Relaxed structures from a DFT study of V on Co's site at the basal ⟨a⟩ edge dislocation in Co (P63/mmc)

They can include metastable forms and reference structures, such as a clean host or a free molecule. Learned potentials proposed many of the starting structures, and made any amorphous part.

The defect in the dipole's cell (Co743V, net moment 1229.9 μB), relaxed in RPBE with the first 504 atoms held:
744
Lattice="39.1538 0 0 0.0682 24.4975 2.1788 0 0 8.7151" pbc="T T T"
Co 9.427 5.296 0.511
Co 12.111 5.293 0.528
Co 4.012 5.225 0.642
Co 6.728 5.303 0.561
Co 14.832 5.261 0.603
Co 38.115 0.956 0.746
Co 1.569 1.085 0.725
Co 4.181 1.202 0.7
Co 14.694 1.227 0.691
Co 6.795 1.272 0.68
Co 9.428 1.291 0.673
Co 12.07 1.279 0.676
Co 25.227 4.828 0.71
Co 27.77 4.785 0.712
Co 30.311 4.782 0.713
Co 32.853 4.818 0.712
Co 22.678 4.904 0.705
Co 35.397 4.888 0.71
Co 20.113 5.01 0.694
Co 37.952 4.985 0.704
Co 1.378 5.101 0.686
Co 17.511 5.135 0.667
Co 35.516 0.841 0.763
Co 5.88 9.446 0.857
Co 10.704 9.447 0.927
Co 8.297 9.457 0.914
Co 13.114 9.45 0.887
Co 8.098 3.301 1.234
Co 10.758 3.294 1.22
Co 2.815 3.167 1.345
Co 16.056 3.208 1.316
Co 5.452 3.277 1.287
Co 13.414 3.287 1.257
Co 31.605 2.765 1.446
Co 34.178 2.823 1.438
Co 36.756 2.914 1.421
Co 0.197 3.033 1.391
Co 18.688 3.068 1.37
Co 26.546 6.84 1.409
Co 29.05 6.818 1.407
Co 31.555 6.834 1.409
Co 24.046 6.899 1.417
Co 34.058 6.886 1.416
Co 21.556 6.989 1.432
Co 36.555 6.968 1.428
Co 39.034 7.077 1.449
Co 31.516 10.929 1.363
Co 33.972 10.98 1.388
Co 36.426 11.074 1.426
Co 36.335 15.195 1.408
Co 19.091 7.109 1.463
Co 2.326 7.209 1.496
Co 16.668 7.256 1.538
Co 38.873 11.199 1.466
Co 2.159 11.333 1.507
Co 16.831 11.371 1.524
Co 38.774 15.333 1.453
Co 2.073 15.455 1.482
Co 4.541 15.55 1.504
Co 7.018 15.61 1.521
Co 9.498 15.634 1.53
Co 11.977 15.621 1.527
Co 14.454 15.571 1.511
Co 4.726 7.351 1.606
Co 4.603 11.448 1.552
Co 7.053 11.51 1.598
Co 9.497 11.519 1.625
Co 11.937 11.513 1.614
Co 14.385 11.471 1.573
Co 7.105 7.394 1.748
Co 14.284 7.38 1.679
Co 9.499 7.357 1.81
Co 11.901 7.366 1.789
Co 8.084 5.301 2.708
Co 10.768 5.293 2.689
Co 13.466 5.29 2.739
Co 2.685 5.163 2.847
Co 16.184 5.202 2.819
Co 5.364 5.279 2.782
Co 24.104 8.946 2.848
Co 26.58 8.887 2.831
Co 29.059 8.865 2.824
Co 31.539 8.88 2.83
Co 34.017 8.931 2.846
Co 33.962 13.03 2.791
Co 36.408 13.135 2.837
Co 36.248 17.255 2.838
Co 36.815 0.895 2.934
Co 0.264 1.021 2.915
Co 2.875 1.147 2.892
Co 5.487 1.244 2.867
Co 16.001 1.18 2.883
Co 8.109 1.286 2.854
Co 10.75 1.288 2.852
Co 13.384 1.26 2.861
Co 26.499 4.802 2.89
Co 29.041 4.779 2.891
Co 31.582 4.795 2.891
Co 34.124 4.849 2.89
Co 23.953 4.862 2.887
Co 36.673 4.933 2.886
Co 0.084 5.042 2.875
Co 21.398 4.954 2.88
Co 18.818 5.07 2.862
Co 21.639 9.041 2.872
Co 36.488 9.019 2.867
Co 38.945 9.135 2.894
Co 19.189 9.169 2.905
Co 2.234 9.27 2.934
Co 38.848 13.268 2.879
Co 2.138 13.397 2.919
Co 38.682 17.392 2.898
Co 2 17.507 2.923
Co 4.494 17.596 2.936
Co 14.507 17.618 2.94
Co 6.996 17.656 2.944
Co 9.501 17.681 2.947
Co 12.005 17.668 2.946
Co 1.774 21.559 2.94
Co 4.356 21.657 2.92
Co 6.929 21.723 2.91
Co 12.077 21.736 2.91
Co 14.652 21.68 2.919
Co 9.502 21.751 2.907
Co 34.22 0.796 2.95
Co 16.754 9.315 2.956
Co 4.665 9.403 2.997
Co 14.325 9.43 3.032
Co 4.591 13.5 2.958
Co 14.402 13.522 2.971
Co 7.047 13.562 2.987
Co 9.499 13.581 2.998
Co 11.949 13.57 2.994
Co 35.703 21.3 3.024
Co 38.328 21.434 2.974
Co 9.501 9.449 3.107
Co 7.091 9.462 3.068
Co 11.908 9.45 3.091
Co 6.774 3.299 3.437
Co 9.428 3.297 3.399
Co 12.088 3.293 3.412
Co 1.503 3.099 3.549
Co 17.375 3.14 3.523
Co 4.133 3.23 3.496
Co 14.736 3.26 3.465
Co 32.892 2.789 3.622
Co 35.466 2.864 3.609
Co 38.051 2.971 3.586
Co 27.798 6.824 3.586
Co 30.302 6.821 3.586
Co 22.799 6.94 3.602
Co 25.295 6.865 3.591
Co 32.807 6.855 3.591
Co 35.308 6.923 3.6
Co 20.319 7.046 3.622
Co 37.798 7.02 3.615
Co 1.109 7.141 3.646
Co 32.744 10.949 3.552
Co 35.2 11.022 3.585
Co 37.65 11.134 3.625
Co 35.12 15.127 3.555
Co 37.553 15.265 3.612
Co 0.845 15.397 3.647
Co 3.142 19.59 3.646
Co 5.689 19.667 3.643
Co 8.231 19.712 3.642
Co 10.772 19.718 3.642
Co 13.314 19.685 3.644
Co 36.955 23.383 3.635
Co 0.411 23.512 3.613
Co 3.012 23.633 3.595
Co 5.606 23.722 3.579
Co 13.402 23.739 3.573
Co 15.998 23.662 3.589
Co 8.2 23.768 3.565
Co 10.802 23.773 3.561
Co 17.873 7.18 3.671
Co 3.531 7.281 3.721
Co 0.939 11.266 3.665
Co 18.051 11.304 3.68
Co 3.38 11.396 3.708
Co 15.61 11.429 3.727
Co 3.305 15.506 3.672
Co 15.69 15.533 3.68
Co 5.779 15.585 3.692
Co 8.258 15.627 3.706
Co 10.738 15.632 3.709
Co 13.216 15.601 3.699
Co 37.147 19.369 3.677
Co 0.583 19.487 3.654
Co 34.343 23.275 3.661
Co 15.473 7.331 3.782
Co 5.828 11.487 3.755
Co 8.277 11.519 3.794
Co 10.717 11.517 3.803
Co 13.16 11.499 3.775
Co 5.916 7.396 3.861
Co 13.095 7.382 3.925
Co 8.299 7.373 3.97
Co 10.701 7.354 3.988
Co 6.728 5.302 4.919
Co 9.427 5.296 4.868
Co 12.111 5.294 4.886
Co 14.694 1.227 5.049
Co 6.795 1.272 5.037
Co 9.428 1.291 5.031
Co 12.07 1.279 5.034
Co 1.378 5.101 5.043
Co 17.511 5.135 5.024
Co 4.011 5.226 4.999
Co 14.831 5.261 4.96
Co 25.342 8.911 5.017
Co 27.82 8.871 5.004
Co 30.299 8.868 5.004
Co 32.779 8.901 5.016
Co 22.87 8.989 5.038
Co 35.254 8.971 5.035
Co 35.186 13.076 4.993
Co 37.628 13.2 5.037
Co 35.048 17.182 4.961
Co 35.516 0.841 5.121
Co 38.115 0.956 5.104
Co 1.569 1.085 5.083
Co 4.181 1.202 5.058
Co 25.227 4.828 5.067
Co 27.77 4.785 5.07
Co 30.311 4.782 5.07
Co 32.853 4.818 5.07
Co 22.678 4.904 5.063
Co 35.397 4.888 5.068
Co 20.113 5.01 5.052
Co 37.952 4.985 5.061
Co 20.412 9.102 5.065
Co 37.719 9.074 5.058
Co 1.014 9.201 5.09
Co 17.97 9.241 5.106
Co 3.45 9.34 5.14
Co 0.915 13.334 5.078
Co 3.363 13.453 5.117
Co 15.628 13.481 5.131
Co 37.459 17.326 5.054
Co 0.76 17.452 5.092
Co 3.245 17.555 5.109
Co 5.744 17.63 5.119
Co 13.257 17.647 5.123
Co 8.248 17.673 5.125
Co 10.753 17.679 5.126
Co 0.477 21.499 5.134
Co 3.067 21.612 5.108
Co 5.642 21.695 5.093
Co 8.215 21.742 5.087
Co 10.789 21.749 5.087
Co 13.364 21.713 5.092
Co 5.88 9.446 5.214
Co 15.539 9.382 5.171
Co 13.114 9.45 5.245
Co 5.819 13.536 5.153
Co 8.274 13.576 5.174
Co 10.724 13.579 5.176
Co 13.175 13.552 5.164
Co 37.018 21.367 5.176
Co 10.704 9.447 5.285
Co 8.297 9.457 5.272
Co 5.452 3.278 5.645
Co 8.099 3.301 5.591
Co 10.759 3.294 5.577
Co 13.414 3.287 5.615
Co 0.197 3.033 5.748
Co 18.688 3.068 5.727
Co 2.815 3.167 5.703
Co 16.056 3.208 5.674
Co 31.516 10.929 5.72
Co 33.972 10.98 5.746
Co 6.902 23.75 5.75
Co 9.5 23.775 5.739
Co 12.103 23.761 5.744
Co 31.605 2.765 5.803
Co 34.178 2.823 5.795
Co 36.756 2.914 5.778
Co 26.546 6.84 5.767
Co 29.05 6.818 5.765
Co 31.555 6.834 5.767
Co 24.046 6.899 5.774
Co 34.058 6.886 5.774
Co 21.556 6.989 5.789
Co 36.555 6.968 5.786
Co 19.091 7.109 5.82
Co 39.034 7.077 5.806
Co 36.426 11.074 5.784
Co 38.873 11.199 5.823
Co 36.335 15.195 5.766
Co 38.774 15.333 5.81
Co 2.073 15.455 5.839
Co 38.447 19.429 5.842
Co 1.865 19.542 5.828
Co 4.416 19.633 5.823
Co 6.96 19.694 5.821
Co 9.501 19.72 5.82
Co 12.043 19.706 5.822
Co 14.587 19.655 5.824
Co 35.649 23.324 5.827
Co 38.261 23.447 5.803
Co 1.712 23.575 5.783
Co 4.309 23.683 5.766
Co 14.7 23.706 5.76
Co 2.326 7.209 5.854
Co 16.668 7.256 5.895
Co 2.159 11.333 5.865
Co 4.603 11.448 5.91
Co 16.831 11.371 5.882
Co 14.385 11.471 5.93
Co 4.541 15.55 5.861
Co 7.018 15.61 5.879
Co 9.498 15.634 5.888
Co 11.977 15.621 5.884
Co 14.454 15.571 5.869
Co 35.831 19.305 5.878
Co 4.726 7.352 5.964
Co 14.284 7.38 6.036
Co 7.053 11.51 5.956
Co 9.497 11.519 5.982
Co 11.937 11.513 5.972
Co 7.105 7.393 6.106
Co 11.901 7.366 6.147
Co 9.498 7.357 6.167
Co 10.768 5.293 7.047
Co 5.364 5.28 7.14
Co 8.084 5.301 7.065
Co 13.467 5.29 7.097
Co 33.962 13.03 7.148
Co 2.875 1.147 7.249
Co 5.487 1.244 7.225
Co 16.001 1.18 7.24
Co 8.109 1.286 7.211
Co 10.75 1.288 7.21
Co 13.385 1.26 7.218
Co 26.499 4.802 7.247
Co 29.041 4.779 7.249
Co 31.582 4.795 7.249
Co 34.124 4.849 7.248
Co 23.953 4.862 7.244
Co 36.673 4.933 7.244
Co 0.084 5.042 7.233
Co 21.398 4.954 7.237
Co 18.818 5.07 7.22
Co 2.685 5.163 7.205
Co 16.184 5.202 7.176
Co 24.104 8.946 7.205
Co 26.58 8.887 7.188
Co 29.059 8.865 7.181
Co 31.539 8.88 7.188
Co 34.017 8.931 7.204
Co 21.639 9.041 7.229
Co 36.488 9.019 7.225
Co 36.408 13.135 7.194
Co 38.848 13.268 7.237
Co 36.248 17.255 7.195
Co 34.22 0.796 7.308
Co 36.815 0.895 7.292
Co 0.264 1.021 7.273
Co 38.945 9.135 7.252
Co 19.189 9.169 7.262
Co 2.234 9.27 7.291
Co 16.754 9.314 7.314
Co 2.138 13.397 7.276
Co 4.591 13.5 7.315
Co 14.402 13.522 7.328
Co 7.047 13.562 7.345
Co 38.682 17.392 7.256
Co 2 17.507 7.28
Co 4.494 17.596 7.293
Co 14.507 17.618 7.297
Co 6.996 17.656 7.302
Co 9.501 17.681 7.305
Co 12.005 17.668 7.304
Co 38.328 21.434 7.332
Co 1.774 21.558 7.298
Co 4.356 21.658 7.278
Co 6.929 21.723 7.268
Co 12.077 21.736 7.267
Co 14.652 21.68 7.276
Co 9.502 21.751 7.265
Co 4.665 9.403 7.354
Co 14.325 9.43 7.389
Co 7.091 9.461 7.426
Co 11.908 9.45 7.449
Co 9.499 13.581 7.356
Co 11.949 13.57 7.351
Co 35.703 21.3 7.382
Co 9.501 9.449 7.464
Co 6.773 3.299 7.794
Co 9.428 3.296 7.756
Co 12.088 3.293 7.769
Co 14.736 3.26 7.823
Co 38.051 2.971 7.944
Co 1.503 3.099 7.906
Co 17.375 3.14 7.881
Co 4.133 3.23 7.853
Co 27.798 6.824 7.944
Co 30.302 6.821 7.944
Co 25.295 6.865 7.948
Co 32.807 6.855 7.948
Co 32.744 10.949 7.909
Co 35.2 11.022 7.943
Co 35.12 15.127 7.912
Co 5.605 23.722 7.937
Co 13.402 23.739 7.93
Co 15.998 23.662 7.947
Co 8.2 23.768 7.922
Co 10.802 23.773 7.919
Co 32.892 2.789 7.979
Co 35.466 2.864 7.967
Co 22.799 6.94 7.959
Co 35.308 6.923 7.958
Co 20.319 7.046 7.98
Co 37.798 7.02 7.973
Co 1.109 7.141 8.003
Co 17.873 7.18 8.028
Co 37.65 11.134 7.982
Co 0.939 11.266 8.022
Co 18.051 11.304 8.037
Co 37.553 15.265 7.969
Co 0.845 15.397 8.005
Co 3.305 15.506 8.03
Co 15.69 15.532 8.037
Co 5.779 15.585 8.049
Co 37.147 19.368 8.035
Co 0.583 19.487 8.012
Co 3.142 19.59 8.003
Co 5.689 19.667 8
Co 8.231 19.712 7.999
Co 10.772 19.718 8
Co 13.314 19.685 8.001
Co 34.343 23.275 8.018
Co 36.955 23.383 7.993
Co 0.411 23.512 7.971
Co 3.012 23.633 7.953
Co 3.531 7.281 8.078
Co 15.473 7.33 8.139
Co 3.38 11.396 8.066
Co 15.61 11.429 8.085
Co 5.828 11.487 8.112
Co 13.16 11.5 8.132
Co 8.258 15.627 8.063
Co 10.738 15.632 8.067
Co 13.216 15.601 8.056
Co 5.916 7.397 8.218
Co 8.276 11.519 8.152
Co 10.717 11.517 8.16
Co 8.298 7.372 8.327
Co 10.701 7.354 8.346
Co 13.095 7.382 8.282
Co 35.186 13.076 9.35
Co 35.048 17.182 9.318
Co 25.342 8.911 9.374
Co 27.82 8.871 9.362
Co 30.299 8.868 9.361
Co 32.779 8.901 9.373
Co 22.87 8.989 9.395
Co 35.254 8.971 9.392
Co 20.412 9.102 9.423
Co 37.719 9.074 9.416
Co 1.014 9.201 9.448
Co 37.628 13.2 9.395
Co 0.915 13.334 9.435
Co 37.459 17.326 9.411
Co 0.76 17.452 9.449
Co 5.642 21.695 9.45
Co 8.215 21.742 9.444
Co 10.789 21.749 9.444
Co 13.364 21.713 9.449
Co 17.97 9.241 9.464
Co 3.45 9.34 9.498
Co 15.539 9.382 9.529
Co 3.363 13.453 9.475
Co 5.819 13.536 9.511
Co 15.628 13.481 9.489
Co 8.274 13.576 9.531
Co 10.724 13.579 9.534
Co 13.175 13.551 9.521
Co 3.245 17.555 9.466
Co 5.744 17.63 9.477
Co 13.257 17.647 9.48
Co 8.248 17.673 9.482
Co 10.753 17.679 9.484
Co 37.018 21.367 9.533
Co 0.477 21.499 9.492
Co 3.066 21.612 9.465
Co 1.712 23.575 10.14
Co 4.309 23.683 10.124
Co 6.902 23.75 10.108
Co 14.7 23.706 10.117
Co 9.5 23.776 10.097
Co 12.103 23.761 10.102
Co 35.831 19.305 10.236
Co 38.447 19.429 10.2
Co 1.865 19.542 10.185
Co 4.416 19.632 10.18
Co 6.96 19.694 10.178
Co 9.501 19.72 10.178
Co 12.043 19.706 10.179
Co 14.587 19.655 10.181
Co 35.649 23.324 10.184
Co 38.261 23.447 10.16
Co 19.924 0.987 0.741
Co 17.309 1.121 0.717
Co 27.724 0.733 0.793
Co 30.326 0.726 0.793
Co 25.126 0.773 0.777
Co 32.924 0.762 0.78
Co 22.53 0.864 0.761
Co 24.244 15.085 1.342
Co 29.031 2.749 1.447
Co 23.881 2.838 1.432
Co 26.456 2.773 1.444
Co 21.295 2.939 1.408
Co 26.615 10.936 1.365
Co 29.066 10.918 1.356
Co 24.161 10.995 1.392
Co 21.711 11.098 1.434
Co 21.817 15.223 1.415
Co 19.27 11.234 1.478
Co 19.378 15.365 1.459
Co 16.923 15.484 1.489
Co 29.081 17.146 2.546
Co 26.686 17.113 2.591
Co 31.479 17.115 2.583
Co 26.629 12.988 2.75
Co 29.071 12.98 2.729
Co 31.512 12.982 2.747
Co 24.304 17.109 2.728
Co 33.858 17.119 2.71
Co 24.18 13.044 2.795
Co 21.736 13.159 2.841
Co 21.916 17.288 2.844
Co 23.829 0.811 2.948
Co 21.228 0.921 2.929
Co 18.617 1.055 2.909
Co 19.298 13.302 2.887
Co 16.854 13.429 2.931
Co 19.476 17.422 2.902
Co 17.001 17.535 2.926
Co 17.233 21.588 2.936
Co 26.423 0.746 2.966
Co 29.026 0.724 2.973
Co 31.626 0.739 2.966
Co 22.471 21.317 3.017
Co 19.832 21.466 2.969
Co 25.101 21.225 3.096
Co 27.743 21.204 3.125
Co 30.413 21.201 3.128
Co 33.064 21.208 3.082
Co 27.874 15.048 3.435
Co 30.279 15.046 3.434
Co 27.841 10.923 3.537
Co 30.29 10.92 3.536
Co 32.692 15.042 3.481
Co 25.461 15.052 3.486
Co 25.169 2.801 3.618
Co 27.743 2.755 3.625
Co 30.318 2.752 3.626
Co 22.59 2.883 3.601
Co 19.995 3.001 3.57
Co 22.935 11.042 3.591
Co 25.388 10.96 3.555
Co 20.489 11.164 3.635
Co 23.027 15.142 3.563
Co 20.599 15.297 3.617
Co 15.86 19.616 3.647
Co 21.213 23.408 3.628
Co 18.6 23.546 3.606
Co 18.153 15.428 3.654
Co 34.491 19.244 3.732
Co 23.652 19.252 3.742
Co 21.004 19.398 3.674
Co 18.418 19.517 3.654
Co 26.451 23.231 3.677
Co 29.088 23.207 3.683
Co 31.726 23.219 3.678
Co 23.826 23.294 3.658
Co 26.409 19.201 3.83
Co 29.082 19.205 3.849
Co 31.769 19.196 3.812
Co 27.879 17.138 4.734
Co 30.282 17.136 4.733
Co 25.492 17.113 4.822
Co 32.669 17.1 4.816
Co 25.404 13.009 4.95
Co 27.851 12.981 4.914
Co 30.29 12.979 4.912
Co 32.736 12.999 4.946
Co 22.957 13.096 4.998
Co 20.517 13.231 5.043
Co 23.11 17.199 4.972
Co 30.327 0.727 5.15
Co 25.126 0.774 5.136
Co 32.924 0.762 5.137
Co 22.529 0.863 5.118
Co 19.923 0.988 5.098
Co 17.308 1.121 5.075
Co 18.077 13.368 5.088
Co 20.698 17.355 5.058
Co 18.241 17.482 5.095
Co 15.755 17.58 5.113
Co 18.528 21.531 5.129
Co 15.94 21.639 5.104
Co 27.724 0.731 5.151
Co 34.384 21.243 5.231
Co 23.777 21.256 5.235
Co 21.14 21.398 5.168
Co 26.426 21.206 5.295
Co 29.084 21.205 5.312
Co 31.742 21.198 5.288
Co 26.669 15.042 5.632
Co 31.483 15.039 5.631
Co 29.076 15.051 5.607
Co 26.615 10.936 5.722
Co 29.065 10.918 5.714
Co 24.162 10.995 5.75
Co 24.246 15.089 5.701
Co 33.905 15.071 5.696
Co 29.031 2.749 5.805
Co 23.881 2.838 5.79
Co 26.456 2.773 5.801
Co 21.295 2.939 5.766
Co 21.711 11.099 5.792
Co 19.27 11.234 5.836
Co 21.815 15.22 5.773
Co 19.378 15.364 5.816
Co 16.923 15.484 5.846
Co 19.704 19.46 5.84
Co 17.136 19.57 5.828
Co 25.136 23.247 5.847
Co 33.037 23.24 5.85
Co 22.52 23.348 5.821
Co 19.905 23.479 5.795
Co 17.297 23.608 5.776
Co 22.307 19.33 5.87
Co 27.767 23.215 5.86
Co 30.41 23.21 5.86
Co 25.029 19.219 5.953
Co 27.749 19.203 6.018
Co 30.424 19.201 6.018
Co 33.13 19.204 5.953
Co 26.681 17.114 6.944
Co 29.079 17.145 6.904
Co 31.478 17.116 6.941
Co 26.631 12.987 7.107
Co 29.071 12.98 7.087
Co 31.512 12.982 7.104
Co 24.305 17.138 7.079
Co 33.857 17.119 7.068
Co 24.178 13.043 7.152
Co 21.736 13.16 7.2
Co 19.298 13.301 7.245
Co 21.911 17.284 7.203
Co 26.423 0.746 7.322
Co 29.027 0.725 7.331
Co 31.627 0.74 7.323
Co 23.829 0.811 7.305
Co 21.227 0.923 7.287
Co 18.616 1.056 7.266
Co 16.854 13.429 7.289
Co 19.475 17.423 7.259
Co 17.001 17.534 7.284
Co 19.83 21.468 7.325
Co 17.232 21.589 7.293
Co 33.064 21.208 7.44
Co 22.451 21.328 7.374
Co 25.102 21.21 7.455
Co 27.757 21.202 7.484
Co 30.415 21.202 7.485
Co 25.458 15.042 7.838
Co 30.279 15.046 7.791
Co 32.692 15.042 7.839
Co 27.872 15.05 7.794
Co 19.995 3.001 7.928
Co 27.841 10.922 7.895
Co 30.29 10.92 7.894
Co 22.935 11.041 7.949
Co 25.388 10.96 7.912
Co 23.031 15.151 7.919
Co 25.169 2.8 7.976
Co 27.743 2.755 7.982
Co 30.319 2.752 7.984
Co 22.59 2.884 7.958
Co 20.489 11.164 7.992
Co 20.599 15.296 7.976
Co 18.153 15.428 8.011
Co 21.001 19.399 8.032
Co 18.417 19.518 8.011
Co 15.86 19.616 8.004
Co 26.448 23.227 8.032
Co 29.087 23.209 8.04
Co 31.726 23.22 8.035
Co 23.829 23.294 8.011
Co 21.212 23.413 7.987
Co 18.599 23.547 7.964
Co 34.492 19.244 8.089
Co 23.629 19.264 8.06
Co 26.413 19.192 8.158
Co 29.085 19.207 8.205
Co 31.769 19.196 8.17
Co 27.877 17.146 9.094
Co 30.282 17.134 9.089
Co 25.499 17.08 9.178
Co 32.668 17.101 9.174
Co 25.405 13.007 9.308
Co 27.851 12.982 9.271
Co 30.29 12.979 9.27
Co 32.736 12.998 9.304
Co 23.114 17.208 9.328
Co 22.956 13.097 9.355
Co 20.517 13.231 9.401
Co 18.077 13.368 9.446
Co 20.7 17.357 9.416
Co 18.242 17.482 9.452
Co 15.756 17.579 9.47
Co 21.138 21.4 9.528
Co 18.528 21.531 9.487
Co 15.94 21.639 9.462
Co 26.442 21.218 9.636
Co 31.742 21.198 9.646
Co 34.384 21.243 9.589
Co 23.759 21.275 9.574
Co 29.086 21.209 9.671
Co 26.669 15.044 9.993
Co 31.483 15.038 9.989
Co 29.075 15.052 9.963
Co 33.905 15.071 10.053
Co 17.297 23.609 10.134
Co 22.298 19.334 10.227
Co 19.701 19.46 10.197
Co 17.134 19.57 10.185
Co 25.137 23.242 10.208
Co 27.77 23.221 10.221
Co 30.411 23.212 10.218
Co 33.037 23.24 10.207
Co 22.517 23.354 10.183
Co 19.904 23.48 10.153
V 25.01 19.235 10.295
Co 33.133 19.204 10.31
Co 27.768 19.206 10.38
Co 30.425 19.201 10.375
